Relaxed structures from a DFT study of an O vacancy near the interface of amorphous Al2O3 on bixbyite In2O3(001)

They can include metastable forms and reference structures, such as a clean host or a free molecule. Learned potentials proposed many of the starting structures, and made any amorphous part.

A reaction's end (Al44H2In48O137), relaxed in r2SCAN:
231
Lattice="10.1571 0 0 0 10.1571 0 0 0 26.5713" pbc="T T T"
O 6.499 4.032 0.111
O 1.966 4.513 0.244
O 3.884 9.469 0.331
In 2.687 7.761 0.934
In 0.224 9.827 1.047
In 7.884 2.693 1.1
In 0.093 4.959 1.059
In 7.608 7.751 1.128
In 5.3 0.564 1.229
In 2.713 2.788 1.217
In 5.352 5.431 1.245
O 9.327 1.238 2.074
O 1.216 6.43 2.118
O 6.311 9.087 2.113
O 4.21 4.027 2.217
O 4.015 6.789 2.33
O 9.088 8.653 2.448
O 1.733 9.163 2.398
O 3.669 1.327 2.531
O 8.754 4.127 2.464
O 6.804 6.33 2.508
O 6.513 1.732 2.602
O 1.38 3.627 2.663
In 7.839 0.118 3.298
In 2.667 5.232 3.306
In 0.498 7.752 3.624
In 4.922 2.653 3.742
In 9.992 2.663 3.668
In 5.529 7.746 3.661
In 2.676 0.145 3.979
In 7.804 5.208 4.039
O 1.366 1.694 4.825
O 6.463 3.641 4.802
O 9.132 6.79 4.769
O 4.015 8.712 4.777
O 6.808 9.178 4.811
O 8.758 1.257 4.853
O 3.663 4.096 4.89
O 1.739 6.344 4.863
O 9.221 4.019 5.244
O 6.339 6.409 5.22
O 1.263 9.102 5.197
O 4.115 1.308 5.276
In 0.171 0.492 6.215
In 2.703 2.679 6.233
In 7.796 2.678 6.219
In 5.244 4.832 6.199
In 0.177 5.566 6.21
In 2.658 7.775 6.206
In 7.807 7.77 6.154
In 5.258 9.946 6.193
O 4.069 6.354 7.083
O 6.358 1.329 7.188
O 1.285 4.031 7.204
O 9.202 9.12 7.164
O 6.812 4.103 7.546
O 8.754 6.346 7.531
O 6.456 8.693 7.526
O 1.74 1.251 7.585
O 9.141 1.733 7.628
O 1.353 6.811 7.64
O 4.04 3.629 7.691
O 3.712 9.135 7.651
In 7.788 0.18 8.399
In 2.686 5.233 8.439
In 4.954 7.585 8.542
In 0.508 2.709 8.768
In 5.59 2.687 8.796
In 9.948 7.778 8.75
In 2.643 0.141 9.133
In 7.798 5.229 9.079
H 5.691 9.562 9.476
O 6.448 6.819 9.811
O 9.139 3.684 9.873
O 3.688 6.476 9.906
O 1.285 8.782 9.885
O 8.695 9.211 9.933
O 6.834 1.334 9.956
O 4.03 1.636 9.965
O 1.738 4.148 9.993
H 5.86 9.098 10.034
O 6.369 4.086 10.302
O 9.195 6.443 10.323
O 1.228 1.399 10.366
In 7.791 2.741 11.29
In 0.157 4.923 11.31
In 5.248 5.626 11.274
In 7.749 7.78 11.29
In 2.776 8.005 11.316
In 0.087 10.024 11.311
In 2.657 2.699 11.367
In 5.117 0.609 11.489
O 4.131 4.053 12.158
O 6.227 9.149 12.205
O 1.264 6.504 12.307
O 9.162 1.398 12.396
O 8.752 4.154 12.643
O 6.796 6.39 12.607
O 9.059 8.789 12.648
O 6.412 1.855 12.672
O 4.045 6.893 12.677
O 1.616 9.265 12.709
O 1.345 3.693 12.764
O 3.581 1.381 12.925
In 7.664 0.15 13.437
In 2.72 5.324 13.363
In 0.398 7.767 13.801
In 4.913 2.803 13.903
In 9.982 2.76 13.931
In 5.496 7.761 13.951
In 7.87 5.34 14.158
In 2.532 0.094 14.33
O 3.812 4.327 14.81
O 8.913 7.017 14.879
O 6.963 8.981 14.883
O 4.141 9.061 15.018
O 1.038 1.452 15.114
O 6.708 3.596 15.101
O 8.661 1.14 15.213
O 5.778 1.268 15.224
O 2.103 6.327 15.242
O 6.111 6.173 15.264
O 9.329 4.193 15.35
O 1.085 8.93 15.475
Al 7.237 2.019 15.797
Al 7.988 8.099 15.957
Al 4.761 0.157 16.107
Al 10.113 0.204 16.115
O 3.324 1.183 16.291
Al 6.026 4.769 16.273
Al 3.038 4.973 16.282
O 1.595 3.902 16.428
Al 1.896 2.118 16.744
Al 0.048 4.806 16.733
Al 1.657 7.352 16.663
O 9.114 9.089 16.945
O 4.621 4.112 17.117
O 0.104 6.537 17.213
O 7.463 4.893 17.401
O 7.053 7.619 17.364
O 0.611 1.104 17.553
O 7.299 2.076 17.563
O 2.852 6.161 17.634
O 5.572 9.908 17.592
O 1.454 8.533 18.039
O 9.762 3.959 18.329
Al 7.999 3.487 18.419
Al 7.587 6.338 18.408
Al 9.858 8.15 18.372
O 2.443 2.794 18.477
Al 4.165 3.215 18.556
Al 5.849 8.311 18.583
Al 6.513 0.824 18.719
O 4.139 8.019 18.991
Al 0.751 0.715 19.284
O 5.01 1.829 19.379
Al 1.089 3.6 19.366
Al 3.378 6.249 19.39
O 6.197 6.603 19.4
Al 2.591 8.731 19.366
O 8.894 6.965 19.459
O 6.814 9.416 19.608
O 9.737 9.544 19.626
O 6.927 3.92 19.723
O 4.281 4.581 19.653
O 2.454 0.284 19.774
O 7.718 1.455 20.04
O 0.299 2.202 20.179
O 1.88 4.871 20.287
O 2.104 7.326 20.297
Al 5.94 5.322 20.597
Al 8.23 9.842 20.667
Al 3.935 1.027 20.769
Al 6.487 2.575 20.912
O 4.292 6.276 21.215
Al 8.566 6.791 21.26
Al 3.682 4.257 21.418
O 3.103 2.488 21.511
Al 9.264 2.276 21.568
Al 1.66 6.175 21.641
O 5.54 1.229 21.73
O 7.306 5.686 21.736
O 5.444 3.952 21.785
O 7.898 8.378 21.802
O 3.744 9.502 21.767
O 9.166 0.546 22.023
O 10.051 6.123 22.004
O 7.759 2.959 22.101
Al 3.994 7.729 22.195
O 0.153 3.394 22.511
O 2.509 4.685 22.721
Al 1.835 2.86 22.813
O 1.496 0.974 22.931
O 2.402 7.362 22.859
Al 6.936 4.243 23.079
Al 2.938 0.002 23.194
Al 6.947 8.295 23.343
Al 0.011 0.079 23.393
Al 9.953 4.959 23.402
Al 5.739 1.19 23.473
O 5.222 7.747 23.492
O 0.114 8.573 23.945
O 6.908 10.024 23.976
O 4.117 0.922 24.116
O 6.17 2.735 24.157
O 8.43 4.67 24.167
O 6.124 5.398 24.162
O 7.953 7.372 24.433
Al 1.76 7.711 24.535
O 1.679 3.138 24.595
O 0.855 5.877 24.559
O 2.496 9.36 24.65
O 9.505 1.055 24.778
Al 4.837 6.368 24.885
Al 2.339 4.865 25.124
O 4.122 4.592 25.313
Al 7.49 5.79 25.261
Al 7.938 0.352 25.366
O 3.142 6.818 25.437
Al 9.455 7.768 25.384
Al 0.483 2.25 25.566
Al 5.282 3.276 25.57
Al 3.24 0.475 25.74
O 6.027 6.739 26.283
O 0.886 8.073 26.315
O 8.62 9.146 26.297
O 4.236 2.009 26.424
O 1.607 1.17 26.522
O 6.955 1.176 26.505
O 9.601 3.226 26.542
O 8.8 6.337 26.535

A reaction's end (Al44H2In48O137), relaxed in r2SCAN:
231
Lattice="10.1571 0 0 0 10.1571 0 0 0 26.5713" pbc="T T T"
O 6.503 4.05 0.091
O 1.965 4.517 0.24
O 3.886 9.472 0.32
In 2.685 7.768 0.929
In 0.219 9.831 1.043
In 7.88 2.7 1.087
In 0.092 4.965 1.055
In 7.603 7.756 1.127
In 5.297 0.568 1.222
In 2.709 2.792 1.214
In 5.353 5.439 1.246
O 9.316 1.243 2.058
O 1.211 6.441 2.108
O 6.305 9.093 2.119
O 4.209 4.032 2.204
O 4.012 6.8 2.327
O 8.744 4.137 2.449
O 9.08 8.661 2.442
O 1.73 9.167 2.388
O 3.669 1.332 2.521
O 6.797 6.341 2.51
O 6.511 1.743 2.588
O 1.375 3.642 2.652
In 7.826 0.121 3.291
In 2.662 5.248 3.291
In 9.977 2.675 3.642
In 0.489 7.759 3.616
In 4.923 2.66 3.728
In 5.518 7.756 3.668
In 2.671 0.15 3.968
In 7.799 5.22 4.032
O 8.735 1.27 4.837
O 1.348 1.697 4.782
O 6.454 3.656 4.795
O 9.119 6.805 4.767
O 4.011 8.726 4.802
O 6.797 9.195 4.834
O 3.662 4.12 4.874
O 1.73 6.349 4.86
O 9.212 4.024 5.233
O 6.33 6.429 5.23
O 1.254 9.106 5.191
O 4.105 1.325 5.271
In 0.131 0.494 6.166
In 2.676 2.712 6.173
In 7.784 2.69 6.207
In 5.236 4.842 6.186
In 0.158 5.58 6.192
In 2.647 7.777 6.198
In 7.795 7.784 6.16
In 5.251 9.972 6.202
O 4.06 6.356 7.095
O 6.352 1.345 7.202
O 1.268 4.052 7.188
O 9.204 9.121 7.175
O 1.688 1.296 7.504
O 6.792 4.114 7.546
O 8.742 6.359 7.536
O 9.109 1.731 7.624
O 1.351 6.82 7.648
O 6.458 8.736 7.595
O 4.009 3.616 7.696
O 3.712 9.136 7.7
In 7.784 0.169 8.411
In 2.674 5.224 8.419
In 4.982 7.577 8.523
In 0.48 2.729 8.72
In 9.963 7.782 8.74
In 5.576 2.681 8.759
In 2.573 0.202 8.999
In 7.783 5.24 9.064
O 6.428 6.826 9.844
O 9.121 3.683 9.855
O 3.655 6.485 9.918
O 1.428 8.772 9.901
O 8.77 9.218 9.948
O 6.821 1.305 9.982
O 4.018 1.5 9.961
O 1.744 4.137 10.001
O 1.227 1.384 10.317
O 6.358 4.058 10.301
O 9.212 6.449 10.332
H 4.335 8.917 10.435
H 4.88 8.725 10.941
In 2.665 2.657 11.348
In 7.828 2.747 11.287
In 0.129 4.86 11.298
In 5.244 5.596 11.281
In 2.489 7.639 11.33
In 7.756 7.793 11.283
In 0.128 10.024 11.325
In 5.3 0.761 11.461
O 4.135 4.015 12.176
O 6.214 9.184 12.181
O 9.194 1.383 12.401
O 1.154 6.383 12.425
O 6.77 6.411 12.619
O 6.507 1.91 12.745
O 8.751 4.147 12.655
O 3.985 6.877 12.657
O 9.082 8.783 12.667
O 1.689 9.165 12.66
O 1.356 3.624 12.761
O 3.653 1.31 12.876
In 2.709 5.236 13.411
In 7.698 0.137 13.463
In 9.988 2.742 13.949
In 4.92 2.765 13.939
In 0.361 7.746 13.863
In 5.471 7.734 13.956
In 7.848 5.32 14.163
In 2.551 0.057 14.299
O 3.796 4.254 14.842
O 8.88 6.987 14.912
O 6.958 8.954 14.869
O 4.145 9.037 15.026
O 1.061 1.417 15.099
O 6.707 3.583 15.13
O 8.676 1.125 15.231
O 5.8 1.235 15.232
O 6.069 6.142 15.265
O 2.144 6.304 15.263
O 9.326 4.178 15.354
O 1.098 8.92 15.465
Al 7.248 2.006 15.81
Al 7.972 8.094 15.972
Al 4.767 0.137 16.114
Al 10.13 0.186 16.119
O 3.341 1.175 16.276
Al 6.033 4.757 16.302
Al 3.049 4.941 16.314
O 1.59 3.882 16.427
Al 1.911 2.1 16.742
Al 0.043 4.784 16.741
Al 1.684 7.31 16.693
O 9.123 9.07 16.941
O 4.627 4.1 17.138
O 0.119 6.516 17.212
O 7.474 4.886 17.413
O 7.041 7.603 17.369
O 0.625 1.089 17.549
O 7.302 2.063 17.571
O 5.574 9.891 17.598
O 2.853 6.132 17.659
O 1.466 8.517 18.036
O 9.763 3.942 18.334
Al 8.002 3.471 18.433
Al 7.59 6.331 18.419
Al 9.869 8.139 18.376
O 2.448 2.785 18.475
Al 4.17 3.2 18.575
Al 5.844 8.295 18.598
Al 6.512 0.81 18.728
O 4.136 8.002 18.999
Al 0.756 0.709 19.287
O 5.009 1.809 19.38
Al 1.095 3.593 19.369
Al 3.356 6.223 19.419
O 6.202 6.594 19.41
Al 2.595 8.722 19.376
O 8.902 6.959 19.458
O 6.818 9.403 19.611
O 9.742 9.537 19.62
O 6.921 3.907 19.726
O 4.284 4.565 19.669
O 2.456 0.278 19.77
O 7.719 1.446 20.039
O 0.303 2.196 20.179
O 1.881 4.882 20.268
O 2.094 7.325 20.308
Al 5.943 5.312 20.604
Al 8.236 9.833 20.67
Al 3.938 1.016 20.776
Al 6.494 2.565 20.922
O 4.287 6.267 21.22
Al 8.57 6.785 21.265
Al 3.697 4.246 21.434
O 3.107 2.483 21.509
Al 9.272 2.269 21.574
O 5.543 1.221 21.731
O 7.312 5.676 21.733
Al 1.66 6.168 21.652
O 5.452 3.944 21.794
O 7.902 8.371 21.801
O 3.742 9.496 21.763
O 9.172 0.538 22.019
O 10.051 6.113 22.006
O 7.766 2.951 22.103
Al 3.994 7.724 22.199
O 0.157 3.392 22.507
O 2.505 4.68 22.707
Al 1.836 2.854 22.814
O 1.496 0.971 22.922
O 2.402 7.359 22.862
Al 6.94 4.235 23.087
Al 2.936 10.153 23.193
Al 6.949 8.29 23.345
Al 0.014 0.073 23.395
Al 9.951 4.952 23.407
Al 5.739 1.184 23.477
O 5.223 7.748 23.487
O 0.109 8.566 23.937
O 6.911 10.021 23.97
O 4.115 0.919 24.109
O 6.169 2.733 24.153
O 8.429 4.662 24.17
O 6.124 5.398 24.155
O 7.952 7.362 24.428
Al 1.756 7.711 24.54
O 1.679 3.138 24.59
O 0.857 5.87 24.553
O 2.488 9.362 24.648
O 9.507 1.056 24.771
Al 4.835 6.365 24.883
Al 2.338 4.867 25.126
O 4.118 4.592 25.292
Al 7.484 5.781 25.269
Al 7.939 0.354 25.363
O 3.141 6.818 25.434
Al 9.449 7.766 25.382
Al 0.483 2.251 25.564
Al 5.279 3.28 25.564
Al 3.237 0.48 25.737
O 6.022 6.742 26.278
O 0.881 8.07 26.305
O 8.614 9.146 26.289
O 4.234 2.015 26.414
O 1.607 1.172 26.515
O 6.949 1.182 26.491
O 9.6 3.232 26.532
O 8.795 6.338 26.533

A reaction's end (Al44H2In48O137), relaxed in r2SCAN:
231
Lattice="10.1571 0 0 0 10.1571 0 0 0 26.5713" pbc="T T T"
O 6.494 4.038 0.116
O 1.966 4.518 0.255
O 3.881 9.481 0.343
In 2.688 7.772 0.941
In 7.883 2.702 1.105
In 0.095 4.969 1.072
In 7.611 7.758 1.133
In 0.224 9.832 1.055
In 5.295 0.581 1.24
In 2.712 2.797 1.232
In 5.354 5.441 1.254
O 9.328 1.249 2.079
O 1.217 6.442 2.134
O 6.313 9.1 2.107
O 4.207 4.043 2.231
O 4.017 6.805 2.338
O 1.736 9.178 2.409
O 3.67 1.346 2.547
O 8.751 4.138 2.471
O 6.806 6.342 2.512
O 9.091 8.663 2.455
O 6.51 1.753 2.611
O 1.381 3.645 2.678
In 7.839 0.133 3.296
In 2.669 5.255 3.32
In 0.507 7.773 3.642
In 9.987 2.68 3.676
In 5.529 7.771 3.66
In 4.924 2.682 3.763
In 2.67 0.167 3.996
In 7.799 5.219 4.048
O 1.359 1.719 4.834
O 6.453 3.676 4.824
O 9.136 6.802 4.772
O 4.017 8.732 4.787
O 6.806 9.2 4.799
O 8.751 1.275 4.855
O 3.671 4.147 4.915
O 1.754 6.373 4.886
O 6.335 6.434 5.213
O 1.266 9.122 5.213
O 4.101 1.342 5.285
O 9.22 4.035 5.254
In 7.808 7.784 6.148
In 0.155 0.51 6.22
In 2.695 2.724 6.236
In 7.786 2.694 6.226
In 5.239 4.909 6.242
In 0.179 5.588 6.217
In 2.681 7.795 6.244
In 5.245 9.97 6.19
O 6.335 1.359 7.175
O 1.288 4.071 7.218
O 4.132 6.458 7.209
O 9.21 9.125 7.173
O 8.75 6.353 7.534
O 6.469 8.725 7.483
O 1.71 1.306 7.578
O 9.115 1.733 7.639
O 6.809 4.12 7.551
O 3.639 9.218 7.629
O 4.03 3.684 7.7
O 1.353 6.829 7.655
In 7.732 0.153 8.395
In 2.706 5.291 8.464
In 4.982 7.812 8.711
In 0.493 2.733 8.757
In 5.576 2.7 8.775
In 9.936 7.782 8.756
In 2.599 0.178 9.11
In 7.789 5.229 9.083
H 5.41 9.307 9.742
O 6.455 6.76 9.821
O 6.848 1.347 9.923
O 4.003 1.643 9.913
O 9.126 3.679 9.878
O 1.3 8.777 9.884
O 8.69 9.206 9.933
O 1.747 4.151 9.995
O 3.648 6.548 9.968
O 6.345 4.062 10.305
O 9.205 6.444 10.333
O 1.206 1.385 10.359
H 3.524 9.444 10.95
In 5.225 0.471 11.25
In 7.768 2.731 11.295
In 0.136 4.886 11.31
In 5.229 5.616 11.275
In 7.693 7.783 11.274
In 0.058 10.014 11.316
In 2.669 2.657 11.361
In 2.612 7.853 11.376
O 4.112 4.04 12.149
O 6.215 9.098 12.263
O 9.139 1.378 12.4
O 1.206 6.447 12.364
O 6.376 1.783 12.607
O 8.735 4.13 12.645
O 6.77 6.362 12.611
O 9.019 8.77 12.645
O 3.996 6.869 12.695
O 1.554 9.213 12.722
O 1.331 3.65 12.752
O 3.577 1.318 12.865
In 2.708 5.263 13.39
In 7.616 0.129 13.451
In 4.896 2.72 13.85
In 0.334 7.757 13.823
In 9.969 2.728 13.932
In 5.477 7.736 13.955
In 7.841 5.309 14.157
In 2.533 0.071 14.296
O 3.798 4.236 14.812
O 8.876 6.985 14.893
O 6.939 8.957 14.91
O 4.12 9.032 15.015
O 1.036 1.414 15.102
O 6.697 3.56 15.085
O 8.655 1.115 15.214
O 5.782 1.227 15.202
O 9.321 4.171 15.341
O 6.073 6.135 15.262
O 2.123 6.281 15.252
O 1.081 8.895 15.475
Al 7.227 1.992 15.794
Al 7.97 8.081 15.972
Al 4.757 0.126 16.098
Al 10.114 0.173 16.113
O 3.326 1.16 16.279
Al 6.01 4.727 16.263
Al 3.04 4.927 16.285
O 1.584 3.868 16.425
Al 1.897 2.087 16.738
Al 0.041 4.777 16.728
Al 1.663 7.314 16.665
O 9.11 9.063 16.947
O 4.613 4.081 17.123
O 0.104 6.508 17.206
O 7.447 4.866 17.395
O 7.039 7.59 17.371
O 0.612 1.076 17.548
O 7.282 2.054 17.56
O 2.847 6.123 17.641
O 5.562 9.886 17.591
O 1.453 8.502 18.037
O 9.751 3.934 18.324
Al 7.988 3.463 18.417
Al 7.575 6.307 18.41
Al 9.857 8.124 18.371
O 2.436 2.771 18.478
Al 4.156 3.192 18.564
Al 5.841 8.288 18.589
Al 6.5 0.802 18.72
O 4.131 7.993 18.993
Al 0.747 0.697 19.284
O 5.002 1.806 19.383
Al 1.082 3.584 19.362
Al 3.36 6.22 19.395
O 6.194 6.584 19.411
Al 2.587 8.711 19.365
O 8.889 6.941 19.455
O 6.806 9.397 19.609
O 9.734 9.524 19.624
O 6.923 3.903 19.725
O 4.276 4.559 19.661
O 2.449 0.264 19.776
O 7.71 1.438 20.037
O 0.294 2.187 20.179
O 1.87 4.863 20.277
O 2.099 7.313 20.306
Al 5.936 5.305 20.604
Al 8.227 9.828 20.665
Al 3.93 1.01 20.776
Al 6.487 2.559 20.917
O 4.285 6.257 21.223
Al 8.562 6.776 21.259
Al 3.684 4.241 21.426
O 3.101 2.475 21.517
Al 9.265 2.264 21.572
Al 1.657 6.162 21.646
O 5.537 1.217 21.736
O 7.305 5.67 21.741
O 5.444 3.937 21.793
O 7.896 8.365 21.804
O 3.74 9.492 21.776
O 9.165 0.534 22.023
O 10.047 6.113 22.009
O 7.758 2.945 22.105
Al 3.99 7.717 22.198
O 0.15 3.385 22.515
O 2.501 4.674 22.715
Al 1.831 2.852 22.819
O 1.493 0.968 22.94
O 2.4 7.351 22.867
Al 6.937 4.234 23.084
Al 2.937 10.153 23.203
Al 6.946 8.29 23.347
Al 0.008 0.074 23.399
Al 9.953 4.951 23.408
Al 5.737 1.185 23.48
O 5.221 7.739 23.492
O 0.114 8.57 23.952
O 6.906 10.019 23.982
O 4.114 0.922 24.123
O 6.17 2.729 24.164
O 8.431 4.664 24.174
O 6.124 5.39 24.168
O 7.953 7.369 24.439
Al 1.761 7.708 24.543
O 1.674 3.139 24.601
O 0.855 5.872 24.565
O 2.497 9.357 24.661
O 9.502 1.056 24.782
Al 4.836 6.364 24.888
Al 2.334 4.863 25.134
O 4.116 4.591 25.306
Al 7.49 5.787 25.267
Al 7.935 0.354 25.373
O 3.143 6.82 25.448
Al 9.454 7.768 25.391
Al 0.479 2.252 25.574
Al 5.279 3.28 25.573
Al 3.236 0.48 25.748
O 6.026 6.739 26.286
O 0.884 8.073 26.325
O 8.62 9.148 26.301
O 4.232 2.017 26.432
O 1.604 1.174 26.531
O 6.956 1.181 26.513
O 8.8 6.338 26.542
O 9.602 3.234 26.551

A reaction's end (Al44H2In48O137), relaxed in r2SCAN:
231
Lattice="10.1571 0 0 0 10.1571 0 0 0 26.5713" pbc="T T T"
O 6.504 4.051 0.09
O 1.966 4.518 0.24
O 3.886 9.473 0.32
In 2.686 7.769 0.929
In 0.219 9.832 1.043
In 7.88 2.7 1.087
In 0.092 4.966 1.055
In 7.603 7.757 1.127
In 5.297 0.569 1.222
In 2.71 2.792 1.214
In 5.353 5.44 1.247
O 9.316 1.243 2.058
O 1.212 6.441 2.108
O 6.305 9.094 2.119
O 4.209 4.033 2.204
O 4.012 6.801 2.328
O 8.744 4.138 2.449
O 9.081 8.661 2.442
O 1.731 9.167 2.388
O 3.669 1.333 2.521
O 6.797 6.342 2.51
O 6.512 1.744 2.587
O 1.375 3.643 2.652
In 7.827 0.122 3.291
In 2.662 5.249 3.291
In 9.978 2.676 3.642
In 0.489 7.76 3.616
In 4.924 2.66 3.728
In 5.518 7.757 3.668
In 2.672 0.151 3.968
In 7.799 5.221 4.032
O 8.735 1.27 4.837
O 1.349 1.697 4.782
O 6.455 3.657 4.794
O 9.119 6.805 4.767
O 4.011 8.727 4.802
O 6.798 9.196 4.834
O 3.663 4.12 4.874
O 1.73 6.35 4.86
O 9.213 4.025 5.233
O 6.33 6.429 5.23
O 1.255 9.107 5.191
O 4.106 1.326 5.271
In 0.131 0.495 6.166
In 2.677 2.712 6.173
In 7.784 2.69 6.207
In 5.237 4.843 6.186
In 0.159 5.581 6.192
In 2.647 7.777 6.198
In 7.795 7.785 6.16
In 5.251 9.973 6.202
O 4.061 6.356 7.096
O 6.352 1.345 7.202
O 1.268 4.052 7.189
O 9.205 9.122 7.175
O 1.688 1.296 7.504
O 6.792 4.115 7.546
O 8.742 6.36 7.537
O 9.11 1.732 7.624
O 1.351 6.821 7.648
O 6.459 8.736 7.595
O 4.009 3.617 7.696
O 3.713 9.136 7.701
In 7.785 0.17 8.411
In 2.674 5.224 8.419
In 4.982 7.578 8.523
In 0.48 2.729 8.72
In 9.964 7.783 8.74
In 5.576 2.681 8.759
In 2.573 0.203 8.999
In 7.783 5.241 9.064
O 6.428 6.827 9.844
O 9.122 3.684 9.855
O 3.655 6.487 9.917
O 1.429 8.773 9.902
O 8.771 9.219 9.948
O 6.822 1.306 9.981
O 4.019 1.5 9.961
O 1.744 4.138 10.002
O 1.227 1.385 10.317
O 6.358 4.059 10.301
O 9.213 6.45 10.333
H 4.33 8.92 10.435
H 4.873 8.727 10.94
In 2.665 2.657 11.348
In 7.829 2.748 11.287
In 0.129 4.861 11.298
In 5.244 5.596 11.281
In 2.487 7.638 11.33
In 7.756 7.794 11.283
In 0.129 10.024 11.325
In 5.301 0.763 11.461
O 4.135 4.016 12.176
O 6.216 9.186 12.182
O 9.194 1.384 12.401
O 1.154 6.383 12.426
O 6.77 6.412 12.62
O 6.507 1.912 12.745
O 8.751 4.148 12.656
O 3.984 6.878 12.657
O 9.082 8.783 12.668
O 1.689 9.165 12.66
O 1.356 3.624 12.761
O 3.654 1.311 12.876
In 2.709 5.236 13.412
In 7.698 0.137 13.463
In 9.988 2.742 13.949
In 4.92 2.766 13.939
In 0.361 7.746 13.864
In 5.471 7.735 13.956
In 7.848 5.321 14.164
In 2.552 0.057 14.299
O 3.796 4.254 14.842
O 8.881 6.987 14.912
O 6.958 8.955 14.87
O 4.145 9.037 15.027
O 1.061 1.417 15.1
O 6.707 3.583 15.131
O 8.676 1.125 15.231
O 5.8 1.236 15.232
O 6.069 6.143 15.266
O 2.144 6.305 15.263
O 9.326 4.178 15.354
O 1.098 8.921 15.466
Al 7.249 2.006 15.81
Al 7.972 8.094 15.973
Al 4.767 0.137 16.114
Al 10.13 0.186 16.119
O 3.341 1.175 16.276
Al 6.033 4.757 16.302
Al 3.05 4.941 16.315
O 1.59 3.882 16.428
Al 1.911 2.1 16.742
Al 0.043 4.784 16.741
Al 1.685 7.31 16.694
O 9.123 9.07 16.942
O 4.627 4.101 17.139
O 0.12 6.516 17.213
O 7.474 4.886 17.414
O 7.041 7.603 17.369
O 0.625 1.089 17.549
O 7.302 2.063 17.572
O 5.574 9.891 17.598
O 2.854 6.132 17.66
O 1.466 8.517 18.037
O 9.763 3.943 18.334
Al 8.003 3.471 18.434
Al 7.59 6.331 18.42
Al 9.869 8.139 18.376
O 2.448 2.785 18.475
Al 4.17 3.2 18.575
Al 5.844 8.296 18.599
Al 6.513 0.811 18.728
O 4.136 8.003 19
Al 0.756 0.709 19.287
O 5.009 1.809 19.38
Al 1.095 3.593 19.369
Al 3.357 6.223 19.419
O 6.202 6.594 19.41
Al 2.594 8.723 19.376
O 8.902 6.959 19.459
O 6.818 9.403 19.612
O 9.742 9.537 19.62
O 6.922 3.907 19.726
O 4.284 4.565 19.669
O 2.456 0.278 19.771
O 7.719 1.446 20.04
O 0.303 2.196 20.179
O 1.881 4.882 20.269
O 2.094 7.325 20.308
Al 5.943 5.313 20.604
Al 8.236 9.833 20.67
Al 3.938 1.016 20.776
Al 6.494 2.566 20.922
O 4.287 6.267 21.22
Al 8.57 6.785 21.266
Al 3.697 4.246 21.435
O 3.108 2.483 21.51
Al 9.272 2.269 21.575
O 5.543 1.222 21.731
O 7.312 5.676 21.734
Al 1.66 6.169 21.653
O 5.453 3.944 21.794
O 7.902 8.371 21.802
O 3.742 9.496 21.763
O 9.172 0.538 22.019
O 10.051 6.113 22.006
O 7.766 2.951 22.104
Al 3.994 7.724 22.2
O 0.157 3.392 22.508
O 2.506 4.681 22.708
Al 1.836 2.855 22.814
O 1.496 0.971 22.922
O 2.402 7.359 22.863
Al 6.94 4.235 23.087
Al 2.936 10.153 23.193
Al 6.949 8.29 23.345
Al 0.014 0.073 23.395
Al 9.951 4.952 23.407
Al 5.739 1.184 23.477
O 5.224 7.748 23.488
O 0.109 8.567 23.938
O 6.912 10.021 23.97
O 4.115 0.919 24.109
O 6.17 2.733 24.153
O 8.429 4.662 24.17
O 6.124 5.398 24.156
O 7.952 7.362 24.428
Al 1.756 7.711 24.541
O 1.679 3.138 24.59
O 0.857 5.87 24.554
O 2.488 9.362 24.648
O 9.507 1.056 24.771
Al 4.836 6.365 24.883
Al 2.338 4.867 25.126
O 4.118 4.592 25.292
Al 7.484 5.781 25.27
Al 7.939 0.354 25.363
O 3.141 6.819 25.434
Al 9.449 7.766 25.382
Al 0.483 2.252 25.564
Al 5.279 3.28 25.564
Al 3.237 0.481 25.738
O 6.022 6.743 26.278
O 0.882 8.07 26.305
O 8.614 9.146 26.289
O 4.234 2.015 26.414
O 1.607 1.173 26.515
O 6.949 1.183 26.491
O 9.6 3.233 26.532
O 8.795 6.338 26.534
